Relaxed structures: Ru(0001) on YAlO3(100) (orthorhombic perovskite structure)

The metal film is strained to fit the substrate, and the learned potential PET-MAD placed it. DFT then relaxed the substrate's upper half and the film's two nearest planes, with the rest of the film rigid.

The substrate's slab alone (16 Al, 48 O and 16 Y atoms), relaxed in r2SCAN+rVV10:
80
Lattice="0 5.1685 0 -14.7242 0 0 0 0 29.3437" pbc="T T F"
O -14.608 1.645 5.5
O -11.162 1.644 5.5
O -7.245 1.645 5.5
O -3.8 1.644 5.5
Y -9.204 2.442 6.146
Y -1.841 2.442 6.146
O -12.885 4.74 6.191
O -5.522 4.74 6.191
O -9.203 0.217 6.425
O -1.841 0.217 6.425
Al -14.622 0.127 6.499
Al -11.147 0.127 6.499
Al -7.26 0.127 6.499
Al -3.785 0.127 6.499
Y -12.885 2.555 6.552
Y -5.522 2.555 6.552
O -10.752 3.669 7.439
O -7.655 3.669 7.439
O -3.39 3.669 7.439
O -0.292 3.669 7.439
O -14.404 1.036 8.054
O -11.364 1.036 8.054
O -7.042 1.036 8.054
O -4.002 1.036 8.054
Y -9.203 5.053 8.748
Y -1.841 5.053 8.748
O -12.884 3.032 8.93
O -5.522 3.032 8.93
Al -14.692 2.597 9.038
Al -11.076 2.597 9.038
Al -7.33 2.597 9.038
Al -3.714 2.597 9.038
O -9.203 2.171 9.087
O -1.841 2.171 9.087
Y -12.884 0.053 9.427
Y -5.522 0.053 9.427
O -10.72 4.101 10.169
O -7.685 4.101 10.169
O -3.358 4.101 10.169
O -0.323 4.101 10.169
O -14.406 1.522 10.659
O -11.362 1.522 10.659
O -7.044 1.522 10.659
O -4 1.522 10.659
Y -9.203 2.634 11.377
Y -1.841 2.634 11.377
O -12.884 4.752 11.712
O -5.522 4.752 11.712
Al -11.012 0.01 11.772
Al -7.394 0.01 11.772
Al -3.65 0.01 11.772
Al -0.031 0.01 11.772
O -9.203 0.443 11.88
O -1.841 0.443 11.88
Y -12.884 2.468 12.069
Y -5.522 2.468 12.069
O -10.723 3.617 12.753
O -7.683 3.617 12.753
O -3.361 3.617 12.753
O -0.321 3.617 12.753
O -14.43 1.079 13.378
O -11.337 1.079 13.378
O -7.068 1.079 13.378
O -3.975 1.079 13.378
Al -10.94 2.709 14.31
Al -7.466 2.709 14.31
Al -3.577 2.709 14.31
Al -0.104 2.709 14.31
Y -9.203 5.138 14.257
Y -1.841 5.138 14.257
O -12.884 2.803 14.386
O -5.522 2.803 14.386
O -9.203 2.153 14.617
O -1.841 2.153 14.617
Y -12.884 5.025 14.677
Y -5.522 5.025 14.677
O -10.924 4.224 15.312
O -7.482 4.224 15.312
O -3.562 4.224 15.312
O -0.12 4.224 15.312

The strained film alone (48 Ru atoms), relaxed in r2SCAN+rVV10:
48
Lattice="0 5.1685 0 -14.7242 0 0 0 0 29.3437" pbc="T T F"
Ru -12.286 0.973 17.593
Ru -7.378 0.973 17.593
Ru -2.47 0.973 17.593
Ru -9.832 2.265 17.593
Ru -4.924 2.265 17.593
Ru -0.016 2.265 17.593
Ru -12.286 3.557 17.593
Ru -7.378 3.557 17.593
Ru -2.47 3.557 17.593
Ru -9.832 4.849 17.593
Ru -4.924 4.849 17.593
Ru -0.016 4.849 17.593
Ru -13.867 0.973 19.635
Ru -8.959 0.973 19.635
Ru -4.051 0.973 19.635
Ru -11.413 2.265 19.635
Ru -6.505 2.265 19.635
Ru -1.597 2.265 19.635
Ru -13.867 3.557 19.635
Ru -8.959 3.557 19.635
Ru -4.051 3.557 19.635
Ru -11.413 4.849 19.635
Ru -6.505 4.849 19.635
Ru -1.597 4.849 19.635
Ru -12.271 0.974 21.762
Ru -7.363 0.974 21.762
Ru -2.455 0.974 21.762
Ru -9.817 2.266 21.762
Ru -4.909 2.266 21.762
Ru 0 2.266 21.762
Ru -12.271 3.558 21.762
Ru -7.363 3.558 21.762
Ru -2.455 3.558 21.762
Ru -9.817 4.85 21.762
Ru -4.909 4.85 21.762
Ru 0 4.85 21.762
Ru -13.907 0.974 23.89
Ru -8.999 0.974 23.89
Ru -4.091 0.974 23.89
Ru -11.453 2.266 23.89
Ru -6.545 2.266 23.89
Ru -1.637 2.266 23.89
Ru -13.907 3.558 23.89
Ru -8.999 3.558 23.89
Ru -4.091 3.558 23.89
Ru -11.453 4.85 23.89
Ru -6.545 4.85 23.89
Ru -1.637 4.85 23.89
